Relaxed structures: InAs/In0.9375Ga0.0625As0.125P0.875 on InP(001)

Each layer is strained to the substrate's lattice, and an alloy is one quasirandom cell.

A superlattice of the two layers (As27Ga2In46P21), relaxed in r2SCAN:
96
Lattice="8.3226 0 0 0 8.3226 0 0 0 36.5561" pbc="T T T"
In 4.198 4.181 0.788
In 8.286 4.187 0.78
In 4.187 8.304 0.771
In 8.297 8.299 0.763
As 2.078 4.183 2.323
As 2.078 8.301 2.32
As 6.245 4.164 2.396
As 6.244 8.321 2.374
In 2.079 2.081 3.892
In 6.244 2.076 3.947
In 2.08 6.243 3.929
In 6.242 6.248 3.954
As 0.015 2.079 5.504
As 4.146 2.079 5.501
As 0.007 6.244 5.519
As 4.154 6.244 5.517
In 0.005 0.003 7.092
In 4.156 0.004 7.09
In 0.005 4.158 7.09
In 4.157 4.158 7.088
As 2.081 0 8.673
As 6.241 0.001 8.667
As 2.081 4.161 8.673
As 6.242 4.16 8.667
In 2.081 2.08 10.248
In 6.242 2.08 10.248
In 2.081 6.243 10.25
In 6.242 6.242 10.251
As 0.002 2.078 11.825
As 4.159 2.078 11.825
As 0.003 6.244 11.832
As 4.158 6.244 11.833
In 0.003 0.004 13.412
In 4.158 0.005 13.412
In 0.009 4.157 13.404
In 4.152 4.156 13.404
As 2.081 0.015 15.003
As 6.242 0.007 14.984
As 2.081 4.145 15
As 6.242 4.153 14.961
In 6.241 6.229 16.533
In 2.077 2.08 16.615
In 6.247 2.092 16.559
In 2.082 6.241 16.559
As 4.174 6.228 18.117
As 8.31 6.228 18.114
As 4.193 2.092 18.167
As 8.292 2.091 18.174
In 4.189 4.184 19.741
In 8.295 4.187 19.742
In 4.234 8.298 19.697
In 8.249 8.294 19.699
As 2.08 0.002 21.164
P 2.08 4.163 21.171
P 6.243 4.265 21.273
P 6.242 8.217 21.275
In 6.243 2.081 22.648
Ga 6.245 6.238 22.649
In 2.079 2.121 22.677
In 2.077 6.206 22.672
P 4.268 6.236 24.018
P 8.216 6.236 24.035
P 4.168 2.086 24.121
P 8.315 2.086 24.125
In 4.185 4.191 25.547
In 4.179 8.293 25.539
In 8.299 4.182 25.563
In 8.304 8.301 25.554
P 2.088 4.181 27.011
P 6.234 4.171 27.04
P 2.088 8.302 27.01
P 6.234 8.313 27.04
In 2.122 2.08 28.485
In 6.203 2.086 28.484
In 2.083 6.243 28.517
In 6.24 6.236 28.515
P 4.178 2.09 30.016
As 8.309 2.089 30.018
P 4.167 6.234 29.985
P 8.318 6.232 29.982
In 4.183 4.183 31.498
In 8.302 4.222 31.538
In 4.222 8.303 31.462
In 8.26 8.26 31.502
P 2.091 4.173 32.955
P 6.231 4.27 33.041
P 6.23 8.214 33.046
As 2.091 8.319 32.959
In 6.241 2.083 34.409
Ga 6.232 6.238 34.424
In 2.08 2.127 34.453
In 2.092 6.205 34.471
P 4.279 6.234 35.824
P 8.208 6.235 35.802
P 4.174 2.089 35.897
P 8.309 2.089 35.895
